Relaxed surfaces of Ti2V8O15 (C2/c)

Miller indices refer to the conventional cell with roughly a = 9.7 Å, b = 5.0 Å, c = 20.8 Å, beta = 94.4°. A slab's termination, or an adsorbate's site, needn't be the most stable one. Unless it was free, the lattice is the bulk crystal's, which may come from another functional.

A (001) slab (60 O, 8 Ti and 32 V atoms), relaxed in r2SCAN:
100
Lattice="5.5037 0 0 0.9752 8.8468 0 0 0 34.857" pbc="T T F"
O 1.671 1.117 7.264
O 4.911 5.54 7.264
V 4.913 3.818 8.004
V 2.649 8.242 8.004
O 4.244 1.99 8.203
O 1.98 6.413 8.203
V 2.356 2.316 8.367
V 5.596 6.74 8.367
O 1.042 3.693 8.873
O 4.281 8.117 8.873
O 3.647 4.226 9.382
O 1.383 8.649 9.382
Ti 4.465 0.869 9.814
Ti 2.201 5.292 9.814
O 2.555 1.615 10.168
O 5.794 6.038 10.168
V 5.337 4.099 10.601
V 3.073 8.522 10.601
O 5.283 2.121 10.964
O 3.018 6.544 10.964
O 1.72 4.189 11.439
O 4.959 8.612 11.439
V 1.653 2.232 11.847
V 4.893 6.655 11.847
O 1.229 0.273 12.264
O 4.469 4.696 12.264
V 4.873 1.073 12.707
V 2.608 5.497 12.707
O 3.249 2.169 13.045
O 0.985 6.592 13.045
O 0.558 2.547 13.574
O 3.797 6.971 13.574
V 4.401 3.652 13.909
V 2.137 8.075 13.909
O 2.569 4.421 14.361
O 5.809 8.844 14.361
Ti 2.089 2.446 14.745
Ti 5.328 6.869 14.745
O 2.11 0.58 15.118
O 5.349 5.003 15.118
O 3.965 2.561 15.603
O 1.701 6.985 15.603
V 3.961 0.609 16.042
V 1.697 5.032 16.042
O 1.242 3.031 16.365
O 4.481 7.454 16.365
V 4.899 3.859 16.778
V 2.634 8.283 16.778
O 0.058 0.505 17.15
O 3.298 4.928 17.15
O 2.805 0.868 17.707
O 6.044 5.292 17.707
V 1.203 1.937 18.079
V 4.443 6.361 18.079
O 4.86 2.766 18.492
O 2.596 7.189 18.492
V 4.405 0.764 18.815
V 2.141 5.188 18.815
O 2.137 3.235 19.254
O 5.376 7.659 19.254
O 0.753 0.793 19.739
O 3.992 5.216 19.739
Ti 4.013 3.351 20.112
Ti 1.749 7.774 20.112
O 3.533 1.376 20.496
O 1.269 5.799 20.496
V 1.701 2.145 20.948
V 4.941 6.568 20.948
O 5.544 3.249 21.283
O 3.28 7.672 21.283
O 2.853 3.628 21.812
O 6.092 8.051 21.812
V 3.494 0.3 22.149
V 1.23 4.723 22.149
O 1.633 1.1 22.593
O 4.873 5.523 22.593
V 4.449 3.565 23.01
V 2.184 7.988 23.01
O 4.382 1.608 23.418
O 2.118 6.031 23.418
O 0.819 3.676 23.893
O 4.059 8.099 23.893
V 0.765 1.698 24.256
V 4.005 6.121 24.256
O 3.548 4.182 24.689
O 1.283 8.605 24.689
Ti 3.901 0.504 25.043
Ti 1.637 4.927 25.043
O 2.455 1.57 25.475
O 5.694 5.994 25.475
O 5.061 2.103 25.984
O 2.796 6.527 25.984
V 3.746 3.48 26.49
V 1.482 7.904 26.49
O 1.858 3.806 26.654
O 5.098 8.23 26.654
V 1.189 1.978 26.853
V 4.428 6.402 26.853
O 1.191 0.256 27.593
O 4.431 4.679 27.593

A (001) slab (60 O, 8 Ti and 32 V atoms), relaxed in r2SCAN:
100
Lattice="5.5037 0 0 0.9752 8.8468 0 0 0 34.8067" pbc="T T F"
O 1.302 0.182 7.25
O 4.542 4.605 7.25
V 5.365 1.199 7.928
V 3.101 5.622 7.928
O 3.466 1.862 8.195
O 1.202 6.285 8.195
V 2.644 0.111 8.367
V 5.884 4.534 8.367
O 0.69 2.644 8.861
O 3.93 7.067 8.861
O 4.872 0.033 9.381
O 2.607 4.456 9.381
Ti 2.649 2.635 9.72
Ti 5.889 7.059 9.72
O 2.092 0.692 10.141
O 5.332 5.116 10.141
V 0.275 1.469 10.592
V 3.514 5.892 10.592
O 4.126 2.568 10.925
O 1.862 6.992 10.925
O 1.432 2.935 11.45
O 4.671 7.359 11.45
V 5.315 4.023 11.804
V 3.05 8.446 11.804
O 0.214 0.421 12.238
O 3.453 4.845 12.238
V 3.007 2.884 12.654
V 6.247 7.307 12.654
O 2.96 0.929 13.041
O 0.695 5.352 13.041
O 4.908 2.967 13.537
O 2.643 7.39 13.537
V 4.846 0.975 13.885
V 2.582 5.398 13.885
O 2.129 3.465 14.323
O 5.369 7.889 14.323
Ti 5.72 4.261 14.708
Ti 3.456 8.684 14.708
O 0.986 0.922 15.086
O 4.226 5.345 15.086
O 3.715 1.292 15.579
O 1.45 5.715 15.579
V 2.126 2.403 15.993
V 5.365 6.826 15.993
O 5.76 3.235 16.327
O 3.496 7.658 16.327
V 5.329 1.247 16.755
V 3.065 5.671 16.755
O 3.018 3.749 17.146
O 6.257 8.173 17.146
O 1.653 1.361 17.661
O 4.892 5.784 17.661
V 4.846 3.863 18.051
V 2.581 8.286 18.051
O 4.415 1.875 18.48
O 2.15 6.298 18.48
V 2.545 2.707 18.813
V 5.784 7.131 18.813
O 0.956 3.818 19.227
O 4.196 8.241 19.227
O 3.685 4.188 19.721
O 1.42 8.611 19.721
Ti 4.454 0.849 20.099
Ti 2.19 5.273 20.099
O 2.542 1.645 20.484
O 5.781 6.068 20.484
V 5.328 4.135 20.922
V 3.064 8.558 20.922
O 5.267 2.143 21.27
O 3.003 6.566 21.27
O 1.711 4.181 21.765
O 4.951 8.604 21.765
V 1.664 2.226 22.153
V 4.903 6.65 22.153
O 1.218 0.265 22.569
O 4.457 4.689 22.569
V 4.86 1.087 23.003
V 2.596 5.51 23.003
O 3.239 2.175 23.357
O 0.975 6.598 23.357
O 0.545 2.542 23.881
O 3.784 6.965 23.881
V 4.396 3.641 24.214
V 2.132 8.065 24.214
O 2.578 4.418 24.665
O 5.818 8.841 24.665
Ti 2.021 2.475 25.087
Ti 5.261 6.898 25.087
O 2.063 0.654 25.426
O 5.303 5.077 25.426
O 3.98 2.466 25.945
O 1.716 6.89 25.945
V 4.291 0.576 26.44
V 2.027 4.999 26.44
O 1.205 3.248 26.612
O 4.444 7.671 26.611
V 4.81 3.911 26.879
V 2.545 8.335 26.879
O 0.129 0.505 27.557
O 3.369 4.928 27.556
